Relaxed structures: amorphous Ho0.7Si0.3O1.41N0.16 on 4H-SiC

The learned potential PET-MAD made the insulator by melting and quenching. DFT then relaxed each cell, the stacks only partly.

A periodic stack with two interfaces, and hydrogen caps where the channel is cut (C120H24Ho28N8O66Si132), relaxed in r2SCAN:
378
Lattice="9.2284 5.328 0 -9.2284 5.328 0 0 0 45.3487" pbc="T T T"
Si 1.602 2.684 0.004
Si -6.124 5.328 0.02
Si -0.007 5.411 0.032
Si 1.53 8.025 0.04
Si 4.646 2.684 0.078
Si -1.538 8.04 0.192
C -3.055 1.813 0.533
C 3.08 7.092 0.54
C 0.03 1.812 0.566
C -4.595 4.443 0.614
C -7.694 4.47 0.605
C -1.521 4.474 0.58
C 1.518 4.463 0.599
C 4.64 4.466 0.624
C 7.683 4.5 0.618
C -3.069 7.096 0.635
C -6.122 7.109 0.657
C 0.015 7.141 0.716
Si -3.072 1.78 2.458
Si 0.004 1.782 2.485
Si -7.696 4.446 2.505
Si -4.605 4.437 2.501
Si -1.538 4.442 2.493
Si 1.531 4.442 2.512
Si 4.625 4.451 2.503
Si 7.685 4.463 2.505
Si -6.148 7.102 2.529
Si -3.081 7.095 2.528
Si 3.081 7.098 2.487
Si 0.006 7.107 2.564
C -1.538 0.888 3.142
C 1.538 0.888 3.142
C -6.152 3.552 3.142
C -3.076 3.552 3.142
C 0 3.552 3.142
C 3.076 3.552 3.142
C 6.152 3.552 3.142
C -4.614 6.216 3.142
C -1.538 6.216 3.142
C 1.538 6.216 3.142
C 4.614 6.216 3.142
C 0 8.88 3.142
Si -1.538 0.888 5.036
Si 1.538 0.888 5.036
Si -6.152 3.552 5.036
Si -3.076 3.552 5.036
Si 0 3.552 5.036
Si 3.076 3.552 5.036
Si 6.152 3.552 5.036
Si -4.614 6.216 5.036
Si -1.538 6.216 5.036
Si 1.538 6.216 5.036
Si 4.614 6.216 5.036
Si 0 8.88 5.036
C -3.076 1.776 5.666
C 0 1.776 5.666
C 3.076 1.776 5.666
C -7.69 4.44 5.666
C -4.614 4.44 5.666
C -1.538 4.44 5.666
C 1.538 4.44 5.666
C 4.614 4.44 5.666
C 7.69 4.44 5.666
C -3.076 7.104 5.666
C 0 7.104 5.666
C 3.076 7.104 5.666
Si -3.076 1.776 7.554
Si 0 1.776 7.554
Si 3.076 1.776 7.554
Si -7.69 4.44 7.554
Si -4.614 4.44 7.554
Si -1.538 4.44 7.554
Si 1.538 4.44 7.554
Si 4.614 4.44 7.554
Si 7.69 4.44 7.554
Si -3.076 7.104 7.554
Si 0 7.104 7.554
Si 3.076 7.104 7.554
C 0 0 8.178
C -4.614 2.664 8.178
C -1.538 2.664 8.178
C 1.538 2.664 8.178
C 4.614 2.664 8.178
C -6.152 5.328 8.178
C -3.076 5.328 8.178
C 0 5.328 8.178
C 3.076 5.328 8.178
C 6.152 5.328 8.178
C -1.538 7.992 8.178
C 1.538 7.992 8.178
Si 0 0 10.071
Si -4.614 2.664 10.071
Si -1.538 2.664 10.071
Si 1.538 2.664 10.071
Si 4.614 2.664 10.071
Si -6.152 5.328 10.071
Si -3.076 5.328 10.071
Si 0 5.328 10.071
Si 3.076 5.328 10.071
Si 6.152 5.328 10.071
Si -1.538 7.992 10.071
Si 1.538 7.992 10.071
C -3.076 1.776 10.702
C 0 1.776 10.702
C 3.076 1.776 10.702
C -7.69 4.44 10.702
C -4.614 4.44 10.702
C -1.538 4.44 10.702
C 1.538 4.44 10.702
C 4.614 4.44 10.702
C 7.69 4.44 10.702
C -3.076 7.104 10.702
C 0 7.104 10.702
C 3.076 7.104 10.702
H -3.076 1.776 11.772
H 0 1.776 11.772
H 3.076 1.776 11.772
H -7.69 4.44 11.772
H -4.614 4.44 11.772
H -1.538 4.44 11.772
H 1.538 4.44 11.772
H 4.614 4.44 11.772
H 7.69 4.44 11.772
H -3.076 7.104 11.772
H 0 7.104 11.772
H 3.076 7.104 11.772
H -3.076 1.776 15.632
H 0 1.776 15.632
H 3.076 1.776 15.632
H -7.69 4.44 15.632
H -4.614 4.44 15.632
H -1.538 4.44 15.632
H 1.538 4.44 15.632
H 4.614 4.44 15.632
H 7.69 4.44 15.632
H -3.076 7.104 15.632
H 0 7.104 15.632
H 3.076 7.104 15.632
C -3.076 1.776 16.702
C 0 1.776 16.702
C 3.076 1.776 16.702
C -7.69 4.44 16.702
C -4.614 4.44 16.702
C -1.538 4.44 16.702
C 1.538 4.44 16.702
C 4.614 4.44 16.702
C 7.69 4.44 16.702
C -3.076 7.104 16.702
C 0 7.104 16.702
C 3.076 7.104 16.702
Si 0 0 17.333
Si -4.614 2.664 17.333
Si -1.538 2.664 17.333
Si 1.538 2.664 17.333
Si 4.614 2.664 17.333
Si -6.152 5.328 17.333
Si -3.076 5.328 17.333
Si 0 5.328 17.333
Si 3.076 5.328 17.333
Si 6.152 5.328 17.333
Si -1.538 7.992 17.333
Si 1.538 7.992 17.333
C 0 0 19.227
C -4.614 2.664 19.227
C -1.538 2.664 19.227
C 1.538 2.664 19.227
C 4.614 2.664 19.227
C -6.152 5.328 19.227
C -3.076 5.328 19.227
C 0 5.328 19.227
C 3.076 5.328 19.227
C 6.152 5.328 19.227
C -1.538 7.992 19.227
C 1.538 7.992 19.227
Si -3.076 1.776 19.85
Si 0 1.776 19.85
Si 3.076 1.776 19.85
Si -7.69 4.44 19.85
Si -4.614 4.44 19.85
Si -1.538 4.44 19.85
Si 1.538 4.44 19.85
Si 4.614 4.44 19.85
Si 7.69 4.44 19.85
Si -3.076 7.104 19.85
Si 0 7.104 19.85
Si 3.076 7.104 19.85
C -3.076 1.776 21.738
C 0 1.776 21.738
C 3.076 1.776 21.738
C -7.69 4.44 21.738
C -4.614 4.44 21.738
C -1.538 4.44 21.738
C 1.538 4.44 21.738
C 4.614 4.44 21.738
C 7.69 4.44 21.738
C -3.076 7.104 21.738
C 0 7.104 21.738
C 3.076 7.104 21.738
Si -1.538 0.888 22.369
Si 1.538 0.888 22.369
Si -6.152 3.552 22.369
Si -3.076 3.552 22.369
Si 0 3.552 22.369
Si 3.076 3.552 22.369
Si 6.152 3.552 22.369
Si -4.614 6.216 22.369
Si -1.538 6.216 22.369
Si 1.538 6.216 22.369
Si 4.614 6.216 22.369
Si 0 8.88 22.369
C -1.538 0.888 24.262
C 1.538 0.888 24.262
C -6.152 3.552 24.262
C -3.076 3.552 24.262
C 0 3.552 24.262
C 3.076 3.552 24.262
C 6.152 3.552 24.262
C -4.614 6.216 24.262
C -1.538 6.216 24.262
C 1.538 6.216 24.262
C 4.614 6.216 24.262
C 0 8.88 24.262
Si 1.54 9.761 24.849
Si -0.004 1.778 24.87
Si 3.066 1.774 24.879
Si -4.606 4.445 24.917
Si -1.533 4.431 24.904
Si 1.548 4.439 24.918
Si 4.607 4.434 24.925
Si -3.071 7.099 24.885
Si 0 7.099 24.904
Si 3.079 7.098 24.935
Si 6.134 7.095 24.913
Si -1.551 9.755 24.877
C -0.027 1.754 26.74
C 1.522 9.739 26.719
C -1.522 4.399 26.8
C 1.56 4.424 26.805
C 4.605 4.388 26.822
C -6.196 7.076 26.756
C -3.066 7.071 26.768
C -0.01 7.086 26.834
C 6.095 7.068 26.803
C -1.563 9.722 26.775
C -4.601 4.464 26.876
C 3.073 7.102 26.862
Si 9.193 5.311 27.239
Si -6.202 5.321 27.34
Si -1.586 2.589 27.407
Si 1.499 2.642 27.404
Si -3.001 5.326 27.435
Si 0.036 5.284 27.432
Si 6.13 5.275 27.438
Si -4.633 7.911 27.395
Si -1.571 7.951 27.42
Si 1.529 7.981 27.392
Si -4.625 2.683 27.532
Si 3.102 5.303 27.59
O 0.026 10.483 28.903
O -1.627 2.458 29.003
O 1.428 2.604 29.037
O -6.511 5.193 29.043
O -4.686 7.594 28.973
O 6.242 5.177 29.073
O 0.073 5.303 29.071
O -2.744 5.423 29.13
O -1.671 7.86 29.14
O 1.445 8.237 29.116
O -4.618 2.846 29.167
N 3.191 5.339 29.287
Si 1.341 9.822 29.629
Si -2.075 6.575 30.172
Ho 3.158 3.119 30.321
Ho -0.325 3.486 30.278
Ho 5.009 6.433 30.454
Ho 7.724 4.542 30.594
Ho -4.808 5.191 30.632
Ho 1.617 6.226 30.691
O 0.857 10.008 31.136
O -0.695 6.523 31.151
N -3.272 6.621 31.331
O -6.222 6.603 31.587
O 1.479 4.221 31.665
O 6.832 6.008 31.735
O 4.829 3.731 31.77
O -1.348 3.604 32.049
O 3.473 6.243 31.98
O -5.086 3.973 32.312
Si -3.404 7.895 32.433
O 0.989 7.671 32.612
N -1.801 8.594 32.586
Si -0.61 7.346 32.705
Ho -7.661 5.725 33.085
Ho 3.31 4.098 33.367
Ho -0.109 4.178 33.53
Ho 3.12 7.697 33.518
Ho 7.03 5.503 33.834
O -4.174 7.381 33.809
O -0.902 6.289 33.905
O 1.576 2.536 34.064
Ho -4.481 5.114 34.183
O 2.017 5.602 34.315
O -6.64 4.358 34.472
O 5.113 4.683 34.579
N 9.124 5.284 34.677
O -1.628 2.255 34.795
O -4.291 2.772 34.763
O -2.622 4.606 35.271
Si -2.886 2.992 35.553
Ho 0.32 1.858 35.85
O 0.259 4.432 35.949
Si 1.499 5.521 35.858
Ho 0.91 9.216 36.004
Ho 5.115 3.199 36.14
O -4.765 6.28 36.227
Ho -1.411 6.08 36.33
O 0.814 6.929 36.297
O 2.822 5.045 36.667
O -2.098 8.142 36.695
O -7.306 5.669 36.782
O -2.88 2.593 37.105
Si -5.761 5.72 37.36
O -0.055 1.713 37.984
O -5.54 4.287 38.115
N 4.904 4.308 38.175
Si 3.469 5.287 38.193
O -2.466 5.25 38.262
O 0.391 9.163 38.442
O 3.666 6.875 38.507
O -5.99 6.766 38.592
Ho -1.987 9.287 38.717
Ho -3.73 3.27 38.919
Ho -7.98 5.69 39.062
N 2.267 4.575 39.285
Ho -0.221 3.139 39.516
Si -2.099 5.994 39.687
Ho 2.317 8.124 39.742
Ho 3.95 3.028 39.798
O -2.706 7.55 39.764
N -0.462 5.554 39.958
Si 1.201 5.271 40.476
O -1.998 2.866 40.669
O 7.049 4.875 40.701
O 0.293 1.351 40.755
O -3.078 5.282 40.848
O 4.326 8.086 40.834
O -6.822 4.689 40.887
O 2.015 6.507 41.189
O 0.804 4.034 41.48
O 3.259 2.069 41.727
O 4.282 4.2 41.694
O -0.607 7.703 41.678
Ho -1.562 1.147 42.054
Ho -4.771 4.512 42.157
Ho -1.341 4.553 42.18
Ho 4.122 6.349 42.23
Ho -2.741 8.781 42.195
Ho -7.591 6.11 42.358
Si 3.356 3.327 42.861
Si -0.085 7.385 43.12
N 6.163 5.389 43.435
O -0.046 0.163 43.636
O -1.393 2.826 43.607
O -3.06 5.237 43.623
O 4.506 8.05 43.62
O 1.944 2.699 43.712
O 3.08 4.951 43.687
O -6.103 5.269 43.744
O -0.09 5.78 43.697
O 1.294 7.993 43.732
O 4.657 2.74 43.765
O -1.427 8.007 43.902
Si 6.16 5.373 45.146
Si -0.015 0.039 45.28
Si -4.605 2.689 45.267
Si -1.503 2.711 45.25
Si -3.072 5.323 45.266
Si 3.084 5.27 45.338

A periodic stack with two interfaces, and hydrogen caps where the channel is cut (C120H24Ho28N8O66Si132), relaxed in r2SCAN:
378
Lattice="9.2284 5.328 0 -9.2284 5.328 0 0 0 46.2836" pbc="T T T"
Si -1.544 2.602 0.008
Si -3.054 5.325 0.017
Si 0.018 5.328 0.028
Si 3.064 5.328 0.017
Si 1.55 7.999 0.019
Si 4.639 7.968 -0.004
Si 6.145 5.301 0.084
Si -1.527 7.987 0.078
C 0.003 1.771 0.603
C 3.078 1.782 0.585
C -7.676 4.443 0.562
C -4.602 4.428 0.556
C -1.521 4.41 0.563
C 1.537 4.428 0.619
C 4.593 4.433 0.614
C 0.013 7.101 0.648
C 3.092 7.108 0.622
C -1.529 9.763 0.626
C -3.072 7.092 0.672
C 6.153 7.087 0.68
Si 0.003 1.774 2.495
Si 3.075 1.776 2.48
Si -7.687 4.444 2.478
Si -4.616 4.44 2.486
Si -1.532 4.432 2.505
Si 1.539 4.432 2.51
Si 4.604 4.435 2.516
Si -3.082 7.101 2.532
Si 0.003 7.104 2.53
Si 3.082 7.106 2.516
Si 6.153 7.101 2.54
Si -1.532 9.769 2.516
C -1.538 0.888 3.142
C 1.538 0.888 3.142
C -6.152 3.552 3.142
C -3.076 3.552 3.142
C 0 3.552 3.142
C 3.076 3.552 3.142
C 6.152 3.552 3.142
C -4.614 6.216 3.142
C -1.538 6.216 3.142
C 1.538 6.216 3.142
C 4.614 6.216 3.142
C 0 8.88 3.142
Si -1.538 0.888 5.036
Si 1.538 0.888 5.036
Si -6.152 3.552 5.036
Si -3.076 3.552 5.036
Si 0 3.552 5.036
Si 3.076 3.552 5.036
Si 6.152 3.552 5.036
Si -4.614 6.216 5.036
Si -1.538 6.216 5.036
Si 1.538 6.216 5.036
Si 4.614 6.216 5.036
Si 0 8.88 5.036
C -3.076 1.776 5.666
C 0 1.776 5.666
C 3.076 1.776 5.666
C -7.69 4.44 5.666
C -4.614 4.44 5.666
C -1.538 4.44 5.666
C 1.538 4.44 5.666
C 4.614 4.44 5.666
C 7.69 4.44 5.666
C -3.076 7.104 5.666
C 0 7.104 5.666
C 3.076 7.104 5.666
Si -3.076 1.776 7.554
Si 0 1.776 7.554
Si 3.076 1.776 7.554
Si -7.69 4.44 7.554
Si -4.614 4.44 7.554
Si -1.538 4.44 7.554
Si 1.538 4.44 7.554
Si 4.614 4.44 7.554
Si 7.69 4.44 7.554
Si -3.076 7.104 7.554
Si 0 7.104 7.554
Si 3.076 7.104 7.554
C 0 0 8.178
C -4.614 2.664 8.178
C -1.538 2.664 8.178
C 1.538 2.664 8.178
C 4.614 2.664 8.178
C -6.152 5.328 8.178
C -3.076 5.328 8.178
C 0 5.328 8.178
C 3.076 5.328 8.178
C 6.152 5.328 8.178
C -1.538 7.992 8.178
C 1.538 7.992 8.178
Si 0 0 10.071
Si -4.614 2.664 10.071
Si -1.538 2.664 10.071
Si 1.538 2.664 10.071
Si 4.614 2.664 10.071
Si -6.152 5.328 10.071
Si -3.076 5.328 10.071
Si 0 5.328 10.071
Si 3.076 5.328 10.071
Si 6.152 5.328 10.071
Si -1.538 7.992 10.071
Si 1.538 7.992 10.071
C -3.076 1.776 10.702
C 0 1.776 10.702
C 3.076 1.776 10.702
C -7.69 4.44 10.702
C -4.614 4.44 10.702
C -1.538 4.44 10.702
C 1.538 4.44 10.702
C 4.614 4.44 10.702
C 7.69 4.44 10.702
C -3.076 7.104 10.702
C 0 7.104 10.702
C 3.076 7.104 10.702
H -3.076 1.776 11.772
H 0 1.776 11.772
H 3.076 1.776 11.772
H -7.69 4.44 11.772
H -4.614 4.44 11.772
H -1.538 4.44 11.772
H 1.538 4.44 11.772
H 4.614 4.44 11.772
H 7.69 4.44 11.772
H -3.076 7.104 11.772
H 0 7.104 11.772
H 3.076 7.104 11.772
H -3.076 1.776 15.632
H 0 1.776 15.632
H 3.076 1.776 15.632
H -7.69 4.44 15.632
H -4.614 4.44 15.632
H -1.538 4.44 15.632
H 1.538 4.44 15.632
H 4.614 4.44 15.632
H 7.69 4.44 15.632
H -3.076 7.104 15.632
H 0 7.104 15.632
H 3.076 7.104 15.632
C -3.076 1.776 16.702
C 0 1.776 16.702
C 3.076 1.776 16.702
C -7.69 4.44 16.702
C -4.614 4.44 16.702
C -1.538 4.44 16.702
C 1.538 4.44 16.702
C 4.614 4.44 16.702
C 7.69 4.44 16.702
C -3.076 7.104 16.702
C 0 7.104 16.702
C 3.076 7.104 16.702
Si 0 0 17.333
Si -4.614 2.664 17.333
Si -1.538 2.664 17.333
Si 1.538 2.664 17.333
Si 4.614 2.664 17.333
Si -6.152 5.328 17.333
Si -3.076 5.328 17.333
Si 0 5.328 17.333
Si 3.076 5.328 17.333
Si 6.152 5.328 17.333
Si -1.538 7.992 17.333
Si 1.538 7.992 17.333
C 0 0 19.227
C -4.614 2.664 19.227
C -1.538 2.664 19.227
C 1.538 2.664 19.227
C 4.614 2.664 19.227
C -6.152 5.328 19.227
C -3.076 5.328 19.227
C 0 5.328 19.227
C 3.076 5.328 19.227
C 6.152 5.328 19.227
C -1.538 7.992 19.227
C 1.538 7.992 19.227
Si -3.076 1.776 19.85
Si 0 1.776 19.85
Si 3.076 1.776 19.85
Si -7.69 4.44 19.85
Si -4.614 4.44 19.85
Si -1.538 4.44 19.85
Si 1.538 4.44 19.85
Si 4.614 4.44 19.85
Si 7.69 4.44 19.85
Si -3.076 7.104 19.85
Si 0 7.104 19.85
Si 3.076 7.104 19.85
C -3.076 1.776 21.738
C 0 1.776 21.738
C 3.076 1.776 21.738
C -7.69 4.44 21.738
C -4.614 4.44 21.738
C -1.538 4.44 21.738
C 1.538 4.44 21.738
C 4.614 4.44 21.738
C 7.69 4.44 21.738
C -3.076 7.104 21.738
C 0 7.104 21.738
C 3.076 7.104 21.738
Si -1.538 0.888 22.369
Si 1.538 0.888 22.369
Si -6.152 3.552 22.369
Si -3.076 3.552 22.369
Si 0 3.552 22.369
Si 3.076 3.552 22.369
Si 6.152 3.552 22.369
Si -4.614 6.216 22.369
Si -1.538 6.216 22.369
Si 1.538 6.216 22.369
Si 4.614 6.216 22.369
Si 0 8.88 22.369
C -1.538 0.888 24.262
C 1.538 0.888 24.262
C -6.152 3.552 24.262
C -3.076 3.552 24.262
C 0 3.552 24.262
C 3.076 3.552 24.262
C 6.152 3.552 24.262
C -4.614 6.216 24.262
C -1.538 6.216 24.262
C 1.538 6.216 24.262
C 4.614 6.216 24.262
C 0 8.88 24.262
Si -0.008 1.783 24.899
Si 3.074 1.776 24.93
Si -7.686 4.438 24.892
Si -4.613 4.438 24.899
Si -1.54 4.44 24.886
Si 1.538 4.442 24.882
Si 4.609 4.435 24.908
Si -3.073 7.111 24.879
Si -0.004 7.113 24.874
Si 3.071 7.101 24.911
Si 6.153 7.095 24.883
Si -1.532 9.765 24.91
C -3.075 7.127 26.745
C -0.014 7.124 26.735
C -0.034 1.807 26.795
C -7.672 4.444 26.758
C -4.599 4.429 26.809
C 4.594 4.427 26.809
C -1.551 4.451 26.787
C 1.521 4.455 26.757
C 3.061 7.098 26.831
C 6.146 7.077 26.77
C -1.515 9.776 26.827
C 3.066 1.781 26.878
Si -0.008 5.358 27.317
Si -1.59 2.684 27.403
Si 1.488 2.71 27.43
Si 6.141 5.292 27.421
Si -9.171 5.357 27.406
Si -3.076 5.373 27.39
Si -4.585 7.985 27.45
Si -1.538 7.992 27.424
Si 1.502 8.014 27.441
Si 4.619 7.959 27.354
Si -6.15 5.294 27.459
Si 3.042 5.3 27.463
O 0.244 0.147 29.014
O 6.113 5.213 29.049
O -0.005 5.543 28.972
O -3.073 5.579 29.016
O -1.857 2.782 29.065
O 1.345 2.839 29.052
O -6.138 5.16 29.088
O 2.959 5.155 29.091
O 4.713 7.849 29.058
O -4.314 7.909 29.113
N 1.33 7.978 29.141
N -1.532 7.814 29.222
Si 0.006 7.101 29.703
Si -3.04 7.025 29.852
Si -3.171 2.699 30.041
Ho 1.922 1.228 30.448
Ho 7.931 5.196 30.448
Ho 3.015 8.659 30.508
Ho 4.448 5.171 30.619
Ho 1.051 4.39 30.65
O 6.33 6.738 31.035
O -3.651 3.823 31.081
O 0.221 6.625 31.227
O 0.046 1.211 31.502
O 3.291 6.744 31.483
N -3.176 6.941 31.504
O 2.431 3.019 31.682
O -6.552 4.992 31.974
O -0.477 4.074 32.084
O -1.158 9.582 32.361
Ho -4.238 5.315 32.694
Ho -1.944 2.655 32.778
O 4.437 4.555 32.788
Ho -0.61 5.943 33.143
Ho -2.949 8.617 33.12
Ho -8.685 5.426 33.317
O -4.043 2.547 33.588
Ho 3.607 6.401 33.612
Ho 2.974 2.975 33.804
O -2.473 4.802 34.019
O -4.485 7.15 34.031
O 1.405 5.769 34.161
O -0.991 1.488 34.27
O -1.628 7.439 34.451
O 1.705 1.436 34.779
O 0.97 9.278 34.999
O 6.149 4.545 35.053
Ho -3.884 3.028 35.645
O -4.889 4.93 35.659
Ho -3.134 6.359 35.703
O 3.59 7.104 35.806
Ho -1.038 9.079 35.874
Ho 1.373 6.814 36.147
Ho -0.19 2.093 36.15
O 3.769 3.897 36.157
Ho -6.919 5.162 36.305
Si 5.401 4.375 36.496
O -1.853 3.411 36.839
O -3.043 8.324 37.027
O 8.764 5.564 37.102
O -0.537 7.366 37.105
O 1.65 2.612 37.305
Si 2.677 3.866 37.461
O 2.022 8.513 37.467
N 5.63 5.642 37.569
N 2.066 5.4 37.789
O -2.804 5.657 37.892
O -4.101 3.322 38.056
Si -2.673 4.06 38.118
Ho 3.938 6.839 38.211
O 3.588 3.23 38.743
O -7.103 5.302 38.781
Ho 7.456 5.394 38.945
Ho -1.799 7.363 38.899
Si 1.529 9.117 38.882
O -0.073 9.162 39.332
O -1.936 3.815 39.541
Ho 2.014 1.852 39.884
O 0.742 3.669 40.006
Ho 1.512 5.686 40.007
O 2.125 8.054 39.996
O -0.678 1.546 40.134
N 6.098 3.839 40.105
Si 4.402 3.926 40.05
O 3.777 5.456 40.128
Si -0.75 3.14 40.396
N -0.538 6.565 40.611
O 3.687 2.991 41.25
Ho 0.447 8.348 41.469
O 1.563 1.122 41.852
O -0.954 3.451 41.974
O -0.939 9.822 42.093
Ho 6.276 4.155 42.337
Ho -1.043 5.548 42.482
O 1.277 6.297 42.486
O 6.38 6.523 42.532
O -2.706 7.094 42.561
Ho -0.391 1.176 42.813
Ho 3.008 1.849 43.298
Si 6.099 6.945 44.041
Si 1.575 6.236 44.057
Si -3.009 7.111 44.143
N -4.385 7.972 44.526
O -0.047 0.065 44.606
O -1.764 2.405 44.622
O 1.502 2.659 44.571
O -6.078 5.444 44.555
O 2.868 5.439 44.633
O -2.891 5.532 44.641
O 0.186 5.471 44.623
O 4.831 7.792 44.62
O 6.071 5.434 44.719
O 1.549 7.756 44.651
O -1.638 7.864 44.713
Si 0.006 0.004 46.194
Si 1.529 2.65 46.203
Si -6.139 5.345 46.153
Si -4.601 7.991 46.242
